Relaxed surfaces of Bi2SeS2 (Pnma)

Miller indices refer to the conventional cell with roughly a = 11.4 Å, b = 4.0 Å, c = 11.3 Å. A slab's termination, or an adsorbate's site, needn't be the most stable one. Unless it was free, the lattice is the bulk crystal's, which may come from another functional.

A (100) slab (8 Bi, 8 S and 4 Se atoms), relaxed in r2SCAN+rVV10:
20
Lattice="4.0286 0 0 0 11.2582 0 0 0 25.1931" pbc="T T F"
S 3.021 9.237 7.132
Se 1.007 6.172 7.912
Bi 1.007 10.831 7.919
S 3.021 1.53 9.094
Bi 3.021 7.462 9.243
Bi 1.007 3.599 9.913
S 1.007 9.839 10.255
Se 3.021 5.078 11.165
Bi 3.021 0.383 11.453
S 1.007 2.157 12.123
S 3.021 7.786 13.07
Bi 1.007 6.012 13.74
Se 1.007 10.707 14.028
S 3.021 4.21 14.938
Bi 3.021 9.229 15.28
Bi 1.007 1.832 15.95
S 1.007 7.159 16.099
Se 3.021 0.543 17.281
Bi 3.021 5.202 17.274
S 1.007 3.608 18.062

A (100) slab with CO added as an adsorbate (16 Bi, 1 C, 1 O, 16 S and 8 Se atoms), relaxed in r2SCAN+rVV10 with the first 20 atoms held:
42
Lattice="8.0572 0 0 0 11.2582 0 0 0 25.1931" pbc="T T F"
S 3.021 9.237 5.882
S 7.05 9.237 5.882
Se 1.007 6.172 6.662
Se 5.036 6.172 6.662
Bi 1.007 10.831 6.669
Bi 5.036 10.831 6.669
S 3.021 1.53 7.844
S 7.05 1.53 7.844
Bi 3.021 7.462 7.993
Bi 7.05 7.462 7.993
Bi 1.007 3.599 8.663
Bi 5.036 3.599 8.663
S 1.007 9.839 9.005
S 5.036 9.839 9.005
Se 3.021 5.078 9.915
Se 7.05 5.078 9.915
Bi 3.021 0.383 10.203
Bi 7.05 0.383 10.203
S 1.007 2.157 10.873
S 5.036 2.157 10.873
S 3.024 7.791 11.822
S 7.054 7.791 11.825
Bi 1.013 6.018 12.492
Bi 5.041 6.01 12.486
Se 1.009 10.709 12.785
Se 5.04 10.711 12.785
S 3.025 4.213 13.691
S 7.052 4.213 13.692
Bi 3.025 9.23 14.033
Bi 7.051 9.229 14.037
Bi 1.01 1.844 14.698
Bi 5.04 1.842 14.705
S 5.04 7.154 14.835
S 1.012 7.161 14.852
Se 3.021 0.552 16.032
Se 7.059 0.553 16.033
Bi 3.026 5.21 16.026
Bi 7.05 5.211 16.026
S 1.01 3.616 16.811
S 5.039 3.613 16.815
O 5.145 9.057 17.767
C 5.018 9.969 18.421

A (100) slab (16 Bi, 16 S and 8 Se atoms), relaxed in HSE06+D4 with the first 20 atoms held:
40
Lattice="8.0572 0 0 0 11.2582 0 0 0 25.1931" pbc="T T F"
S 3.021 9.237 5.882
S 7.05 9.237 5.882
Se 1.007 6.172 6.662
Se 5.036 6.172 6.662
Bi 1.007 10.831 6.669
Bi 5.036 10.831 6.669
S 3.021 1.53 7.844
S 7.05 1.53 7.844
Bi 3.021 7.462 7.993
Bi 7.05 7.462 7.993
Bi 1.007 3.599 8.663
Bi 5.036 3.599 8.663
S 1.007 9.839 9.005
S 5.036 9.839 9.005
Se 3.021 5.078 9.915
Se 7.05 5.078 9.915
Bi 3.021 0.383 10.203
Bi 7.05 0.383 10.203
S 1.007 2.157 10.873
S 5.036 2.157 10.873
S 3.021 7.79 11.734
S 7.05 7.79 11.734
Bi 1.007 6.03 12.395
Bi 5.036 6.03 12.395
Se 1.007 10.684 12.68
Se 5.036 10.684 12.68
S 3.021 4.246 13.552
S 7.05 4.246 13.552
Bi 3.021 9.223 13.908
Bi 7.05 9.223 13.908
Bi 1.007 1.878 14.519
Bi 5.036 1.878 14.519
S 1.007 7.165 14.729
S 5.036 7.165 14.729
Se 3.021 0.605 15.834
Se 7.05 0.605 15.834
Bi 3.021 5.214 15.872
Bi 7.05 5.214 15.872
S 1.007 3.621 16.618
S 5.036 3.621 16.618

A (100) slab with CO added as an adsorbate (16 Bi, 1 C, 1 O, 16 S and 8 Se atoms), relaxed in HSE06+D4 with the first 20 atoms held:
42
Lattice="8.0572 0 0 0 11.2582 0 0 0 25.1931" pbc="T T F"
S 3.021 9.237 5.882
S 7.05 9.237 5.882
Se 1.007 6.172 6.662
Se 5.036 6.172 6.662
Bi 1.007 10.831 6.669
Bi 5.036 10.831 6.669
S 3.021 1.53 7.844
S 7.05 1.53 7.844
Bi 3.021 7.462 7.993
Bi 7.05 7.462 7.993
Bi 1.007 3.599 8.663
Bi 5.036 3.599 8.663
S 1.007 9.839 9.005
S 5.036 9.839 9.005
Se 3.021 5.078 9.915
Se 7.05 5.078 9.915
Bi 3.021 0.383 10.203
Bi 7.05 0.383 10.203
S 1.007 2.157 10.873
S 5.036 2.157 10.873
S 3.023 7.809 11.722
S 7.053 7.809 11.723
Bi 1.01 6.05 12.378
Bi 5.039 6.042 12.37
Se 1.009 10.686 12.675
Se 5.038 10.688 12.675
S 3.025 4.264 13.533
S 7.051 4.264 13.533
Bi 3.025 9.231 13.908
Bi 7.05 9.23 13.909
Bi 1.01 1.9 14.482
Bi 5.038 1.896 14.491
S 1.009 7.175 14.719
S 5.038 7.167 14.703
Se 3.019 0.626 15.807
Se 7.057 0.627 15.807
Bi 3.026 5.228 15.856
Bi 7.049 5.228 15.856
S 1.009 3.631 16.589
S 5.038 3.629 16.596
O 5.091 9.03 17.654
C 5.052 10.025 18.177
